Relaxed structures from a DFT study of O at the coincidence interface of Ir(111) with Al-terminated α-Al2O3(0001)

They can include metastable forms and reference structures, such as a clean host or a free molecule. Learned potentials proposed many of the starting structures, and made any amorphous part.

A slab (Al32Ir72O49), relaxed in r2SCAN with the first 28 atoms held:
153
Lattice="8.1561 4.7089 0 -8.1561 4.7089 0 0 0 33.25" pbc="T T F"
O 1.308 0.858 13.185
O 0.092 3.149 13.185
O 2.684 3.057 13.185
O -2.77 3.213 13.185
O 5.386 3.213 13.185
O -1.394 5.411 13.185
O 6.762 5.411 13.185
O -3.986 5.504 13.185
O 4.17 5.504 13.185
O 1.308 5.567 13.185
O 2.684 7.766 13.185
O 0.092 7.858 13.185
Al -1.357 2.355 13.699
Al -5.436 4.709 13.699
Al 2.721 4.709 13.699
Al -1.357 7.064 13.699
Ir 1.307 0.819 15.738
Ir 2.719 3.075 15.738
Ir -2.771 3.173 15.738
Ir 0.058 3.17 15.738
Ir 5.385 3.173 15.738
Ir -1.359 5.43 15.738
Ir 6.797 5.43 15.738
Ir -4.02 5.525 15.738
Ir 1.307 5.528 15.738
Ir 4.136 5.525 15.738
Ir 2.719 7.784 15.738
Ir 0.058 7.879 15.738
Al 0.002 0 6.497
Al -4.076 2.355 6.496
Al 4.08 2.355 6.497
Al 0.002 4.709 6.497
O 2.613 1.553 6.672
O 0.041 1.671 6.672
O 1.429 3.84 6.672
O -1.465 3.908 6.672
O 6.691 3.908 6.672
O -4.037 4.026 6.672
O 4.119 4.026 6.672
O -2.649 6.194 6.672
O 5.507 6.194 6.672
O 2.613 6.262 6.672
O 0.041 6.38 6.672
O 1.429 8.549 6.672
Al -1.357 2.355 7.565
Al -5.435 4.709 7.565
Al 2.721 4.709 7.565
Al -1.357 7.064 7.565
Al 1.361 2.355 7.829
Al -2.717 4.709 7.829
Al 5.439 4.709 7.829
Al 1.361 7.064 7.828
O -1.354 0.889 8.834
O -2.629 3.085 8.834
O -0.089 3.091 8.834
O -5.432 3.243 8.834
O 2.724 3.243 8.834
O -6.707 5.439 8.834
O -4.167 5.445 8.834
O 1.449 5.44 8.834
O 3.989 5.445 8.834
O -1.354 5.598 8.833
O -2.629 7.794 8.834
O -0.089 7.8 8.834
Al 0.002 0 9.714
Al -4.076 2.355 9.714
Al 4.08 2.355 9.714
Al 0.002 4.709 9.714
Al -1.357 2.355 10.163
Al -5.435 4.709 10.163
Al 2.721 4.709 10.163
Al -1.357 7.064 10.163
O 0.007 1.462 11.034
O 2.811 1.628 11.033
O -4.072 3.817 11.033
O 4.085 3.817 11.034
O -1.267 3.982 11.034
O 1.266 3.974 11.033
O 6.889 3.982 11.033
O 0.007 6.171 11.034
O -2.812 6.329 11.033
O 2.811 6.337 11.034
O 5.344 6.329 11.034
O 1.266 8.683 11.034
Al 1.361 2.355 12.015
Al -2.717 4.71 12.015
Al 5.439 4.709 12.015
Al 1.361 7.064 12.015
Al 0.002 0 12.284
Al -4.076 2.355 12.284
Al 0.002 4.709 12.284
Al -4.076 7.063 12.284
Ir 0.001 0 17.946
Ir -4.077 2.355 17.947
Ir -1.358 2.355 17.914
Ir -5.438 4.708 17.919
Ir 0.002 4.709 17.946
Ir 2.72 4.709 17.914
Ir -1.359 7.063 17.915
Ir 1.36 2.355 17.955
Ir 4.079 2.356 17.951
Ir -2.717 4.708 17.959
Ir 5.439 4.71 17.954
Ir 1.36 7.064 17.954
Ir -2.717 1.575 20.135
Ir 0.004 1.569 20.136
Ir -6.795 3.925 20.136
Ir -4.077 3.925 20.138
Ir -1.356 3.924 20.137
Ir 1.364 3.923 20.135
Ir 4.079 3.926 20.137
Ir -5.435 6.278 20.138
Ir -2.716 6.28 20.137
Ir -0.002 6.278 20.135
Ir 2.722 6.282 20.136
Ir -1.36 8.631 20.135
Ir -1.356 0.785 22.371
Ir 1.361 0.789 22.382
Ir -5.432 3.138 22.382
Ir -2.72 3.138 22.383
Ir -0.006 3.146 22.357
Ir 2.717 3.138 22.383
Ir -4.075 5.495 22.37
Ir -1.356 5.498 22.381
Ir 1.362 5.495 22.371
Ir 4.081 5.485 22.357
Ir -2.713 7.848 22.381
Ir 0.012 7.855 22.357
Ir 1.373 2.349 24.599
Ir -4.076 2.369 24.597
Ir -1.354 2.357 24.572
Ir -8.155 4.708 24.575
Ir -5.433 4.711 24.57
Ir -2.718 4.712 24.576
Ir 0.002 4.708 24.576
Ir 2.723 4.712 24.572
Ir 5.438 4.711 24.578
Ir -4.075 7.062 24.574
Ir -1.369 7.058 24.593
Ir 1.359 7.064 24.576
Ir -2.71 1.581 26.748
Ir 0.007 1.559 26.749
Ir -1.312 3.898 26.747
Ir 1.373 3.926 26.749
Ir 6.788 3.925 26.748
Ir 4.079 3.977 26.747
Ir -0.004 6.27 26.748
Ir 2.714 6.29 26.749
Ir 1.316 8.608 26.747
Ir 2.687 1.59 26.821
Ir -4.076 3.886 26.822
Ir -2.684 6.299 26.82
O -4.08 5.493 28.073

A slab (Al32Ir72O49), relaxed in r2SCAN with the first 28 atoms held:
153
Lattice="8.1561 4.7089 0 -8.1561 4.7089 0 0 0 33.25" pbc="T T F"
O 1.308 0.858 13.185
O 0.092 3.149 13.185
O 2.684 3.057 13.185
O -2.77 3.213 13.185
O 5.386 3.213 13.185
O -1.394 5.411 13.185
O 6.762 5.411 13.185
O -3.986 5.504 13.185
O 4.17 5.504 13.185
O 1.308 5.567 13.185
O 2.684 7.766 13.185
O 0.092 7.858 13.185
Al -1.357 2.355 13.699
Al -5.436 4.709 13.699
Al 2.721 4.709 13.699
Al -1.357 7.064 13.699
Ir 1.307 0.819 15.738
Ir 2.719 3.075 15.738
Ir -2.771 3.173 15.738
Ir 0.058 3.17 15.738
Ir 5.385 3.173 15.738
Ir -1.359 5.43 15.738
Ir 6.797 5.43 15.738
Ir -4.02 5.525 15.738
Ir 1.307 5.528 15.738
Ir 4.136 5.525 15.738
Ir 2.719 7.784 15.738
Ir 0.058 7.879 15.738
Al 0.002 0 6.497
Al -4.076 2.355 6.497
Al 4.08 2.355 6.497
Al 0.002 4.709 6.497
O 2.613 1.553 6.672
O 0.041 1.671 6.672
O 1.43 3.84 6.672
O -1.465 3.908 6.672
O 6.691 3.908 6.672
O -4.037 4.026 6.672
O 4.12 4.026 6.672
O -2.649 6.194 6.672
O 5.508 6.194 6.672
O 2.613 6.262 6.672
O 0.041 6.38 6.672
O 1.43 8.549 6.672
Al -1.357 2.355 7.565
Al -5.435 4.709 7.565
Al 2.721 4.709 7.565
Al -1.357 7.064 7.565
Al 1.361 2.355 7.829
Al -2.717 4.709 7.829
Al 5.439 4.709 7.828
Al 1.361 7.064 7.828
O -1.354 0.888 8.833
O -2.629 3.085 8.833
O -0.089 3.091 8.833
O -5.432 3.243 8.833
O 2.724 3.243 8.833
O -6.707 5.439 8.833
O -4.167 5.445 8.833
O 1.449 5.44 8.833
O 3.989 5.445 8.833
O -1.354 5.597 8.833
O -2.629 7.794 8.833
O -0.089 7.8 8.833
Al 0.002 0 9.714
Al -4.076 2.355 9.714
Al 4.08 2.355 9.714
Al 0.002 4.709 9.714
Al -1.357 2.355 10.163
Al -5.435 4.709 10.163
Al 2.721 4.709 10.163
Al -1.357 7.064 10.163
O 0.007 1.462 11.033
O 2.811 1.628 11.033
O -4.072 3.817 11.033
O 4.085 3.817 11.033
O -1.267 3.982 11.033
O 1.266 3.974 11.033
O 6.889 3.982 11.033
O 0.007 6.171 11.033
O -2.812 6.329 11.033
O 2.812 6.337 11.033
O 5.344 6.329 11.033
O 1.266 8.683 11.033
Al 1.361 2.355 12.015
Al -2.717 4.709 12.015
Al 5.439 4.709 12.015
Al 1.361 7.064 12.015
Al 0.002 0 12.284
Al -4.076 2.355 12.284
Al 4.08 2.355 12.284
Al 0.002 4.709 12.284
Ir -1.359 2.354 17.91
Ir -8.154 4.708 17.949
Ir -5.436 4.709 17.912
Ir 0.001 4.71 17.95
Ir 2.72 4.709 17.912
Ir -4.077 7.063 17.949
Ir -1.359 7.063 17.912
Ir 4.078 7.062 17.95
Ir 1.361 2.354 17.958
Ir -2.718 4.71 17.957
Ir 5.437 4.709 17.958
Ir 1.36 7.064 17.957
Ir -2.716 1.571 20.135
Ir 0.001 1.571 20.136
Ir -6.794 3.925 20.136
Ir -4.074 3.923 20.136
Ir -1.357 3.923 20.136
Ir 1.359 3.923 20.135
Ir 4.078 3.925 20.137
Ir 6.799 3.927 20.136
Ir -5.434 6.277 20.137
Ir -2.716 6.28 20.136
Ir 0 6.28 20.137
Ir 2.721 6.277 20.137
Ir 1.361 0.785 22.377
Ir -2.723 3.144 22.372
Ir 0.009 3.144 22.372
Ir 2.724 3.138 22.373
Ir 5.436 3.138 22.373
Ir -4.075 5.498 22.372
Ir -1.357 5.494 22.377
Ir 1.361 5.498 22.373
Ir 4.081 5.495 22.377
Ir 6.799 5.487 22.372
Ir 0.006 7.848 22.372
Ir 2.718 7.846 22.373
Ir -1.358 2.354 24.531
Ir -0.002 0.01 24.59
Ir -4.064 2.356 24.591
Ir 1.351 2.356 24.593
Ir -5.437 4.711 24.565
Ir -2.711 4.701 24.591
Ir -0.002 4.7 24.592
Ir 2.725 4.712 24.562
Ir 5.446 4.719 24.593
Ir -4.076 7.063 24.582
Ir -1.356 7.061 24.565
Ir 1.361 7.064 24.583
Ir -4.111 3.944 26.743
Ir 1.395 3.944 26.743
Ir -1.357 8.593 26.743
Ir 0.042 1.545 26.822
Ir 2.72 1.579 26.753
Ir 4.087 3.921 26.752
Ir -1.359 3.971 26.822
Ir -2.724 6.274 26.751
Ir 0.009 6.274 26.753
Ir 2.721 6.286 26.752
Ir 5.402 6.257 26.82
Ir 1.352 8.63 26.751
O -1.353 2.357 28.055

A slab (Al32Ir72O49), relaxed in r2SCAN with the first 28 atoms held:
153
Lattice="8.1561 4.7089 0 -8.1561 4.7089 0 0 0 33.25" pbc="T T F"
O 1.308 0.858 13.185
O 0.092 3.149 13.185
O 2.684 3.057 13.185
O -2.77 3.213 13.185
O 5.386 3.213 13.185
O -1.394 5.411 13.185
O 6.762 5.411 13.185
O -3.986 5.504 13.185
O 4.17 5.504 13.185
O 1.308 5.567 13.185
O 2.684 7.766 13.185
O 0.092 7.858 13.185
Al -1.357 2.355 13.699
Al -5.436 4.709 13.699
Al 2.721 4.709 13.699
Al -1.357 7.064 13.699
Ir 1.307 0.819 15.738
Ir 2.719 3.075 15.738
Ir -2.771 3.173 15.738
Ir 0.058 3.17 15.738
Ir 5.385 3.173 15.738
Ir -1.359 5.43 15.738
Ir 6.797 5.43 15.738
Ir -4.02 5.525 15.738
Ir 1.307 5.528 15.738
Ir 4.136 5.525 15.738
Ir 2.719 7.784 15.738
Ir 0.058 7.879 15.738
O 2.808 1.69 5.232
Al -3.997 7.096 6.146
Al -8.139 4.709 6.486
Al 0.011 4.704 6.478
Al 4.085 7.051 6.471
O 2.677 1.57 6.75
O 0.067 1.669 6.698
O 1.428 3.824 6.697
O -1.456 3.904 6.671
O 6.705 3.905 6.658
O -4.034 4.013 6.676
O 4.138 3.999 6.676
O -2.65 6.205 6.665
O 2.621 6.248 6.673
O 5.515 6.185 6.661
O 0.046 6.375 6.669
O 1.446 8.552 6.675
Al -1.364 2.35 7.563
Al -5.417 4.648 7.607
Al 2.742 4.684 7.559
Al -1.362 7.062 7.561
Al -2.717 4.722 7.811
Al 5.442 4.692 7.823
Al 1.36 7.043 7.828
Al 1.324 2.388 7.893
O -1.352 0.886 8.829
O -2.631 3.083 8.829
O -5.437 3.227 8.845
O 2.713 3.239 8.846
O -6.693 5.446 8.827
O -4.176 5.432 8.833
O 1.45 5.433 8.836
O 3.993 5.434 8.83
O -1.357 5.598 8.829
O -2.61 7.796 8.844
O -0.081 7.8 8.827
O -0.104 3.095 8.853
Al -8.153 4.707 9.711
Al -0.004 4.721 9.72
Al -4.069 7.062 9.688
Al 4.085 7.052 9.712
Al -1.361 2.357 10.166
Al -5.427 4.71 10.183
Al 2.718 4.705 10.164
Al -1.361 7.069 10.16
O 0.009 1.462 11.03
O 2.811 1.628 11.035
O -4.069 3.813 11.036
O 4.086 3.816 11.031
O -1.269 3.984 11.037
O 1.263 3.975 11.037
O 6.893 3.984 11.035
O 0.004 6.174 11.033
O -2.814 6.326 11.029
O 2.813 6.334 11.034
O 5.345 6.327 11.033
O 1.268 8.684 11.032
Al 1.362 2.356 12.017
Al -2.716 4.71 12.017
Al 5.439 4.707 12.014
Al 1.362 7.062 12.015
Al 0.001 0.001 12.284
Al -4.076 2.354 12.285
Al 4.08 2.356 12.276
Al 0.001 4.709 12.286
Ir -4.077 2.354 17.948
Ir -1.359 2.354 17.916
Ir -8.155 4.708 17.948
Ir -5.437 4.708 17.916
Ir 0.001 4.708 17.948
Ir 2.719 4.708 17.916
Ir -4.077 7.063 17.948
Ir -1.359 7.063 17.916
Ir 1.36 2.355 17.956
Ir -2.718 4.709 17.956
Ir 5.438 4.709 17.956
Ir 1.36 7.064 17.956
Ir -2.717 1.57 20.136
Ir 0.001 1.57 20.137
Ir -6.795 3.925 20.137
Ir -4.077 3.925 20.137
Ir -1.357 3.924 20.137
Ir 1.361 3.925 20.136
Ir 4.079 3.924 20.137
Ir -5.435 6.278 20.137
Ir -2.717 6.279 20.136
Ir 0.001 6.279 20.137
Ir 2.721 6.278 20.137
Ir -1.357 8.633 20.137
Ir -1.357 0.785 22.374
Ir 1.361 0.785 22.374
Ir -5.435 3.139 22.374
Ir -2.717 3.14 22.374
Ir 0.002 3.14 22.374
Ir 2.721 3.139 22.374
Ir 5.439 3.14 22.374
Ir -4.076 5.494 22.374
Ir -1.357 5.494 22.374
Ir 1.361 5.494 22.374
Ir 4.08 5.494 22.374
Ir 0.002 7.849 22.374
Ir 0.002 0 24.583
Ir -4.076 2.355 24.583
Ir -1.357 2.355 24.579
Ir 1.362 2.355 24.585
Ir 4.08 2.355 24.583
Ir -5.435 4.709 24.579
Ir -2.717 4.709 24.585
Ir 0.002 4.709 24.583
Ir 2.721 4.709 24.579
Ir 5.439 4.709 24.585
Ir -1.357 7.064 24.579
Ir 1.361 7.064 24.585
Ir -2.716 1.571 26.753
Ir 0.001 1.57 26.753
Ir -6.794 3.925 26.753
Ir -4.077 3.925 26.753
Ir -1.357 3.924 26.753
Ir 1.362 3.925 26.753
Ir 4.079 3.925 26.753
Ir -5.435 6.278 26.753
Ir -2.716 6.28 26.753
Ir 0.001 6.279 26.753
Ir 2.721 6.278 26.753
Ir -1.357 8.632 26.753
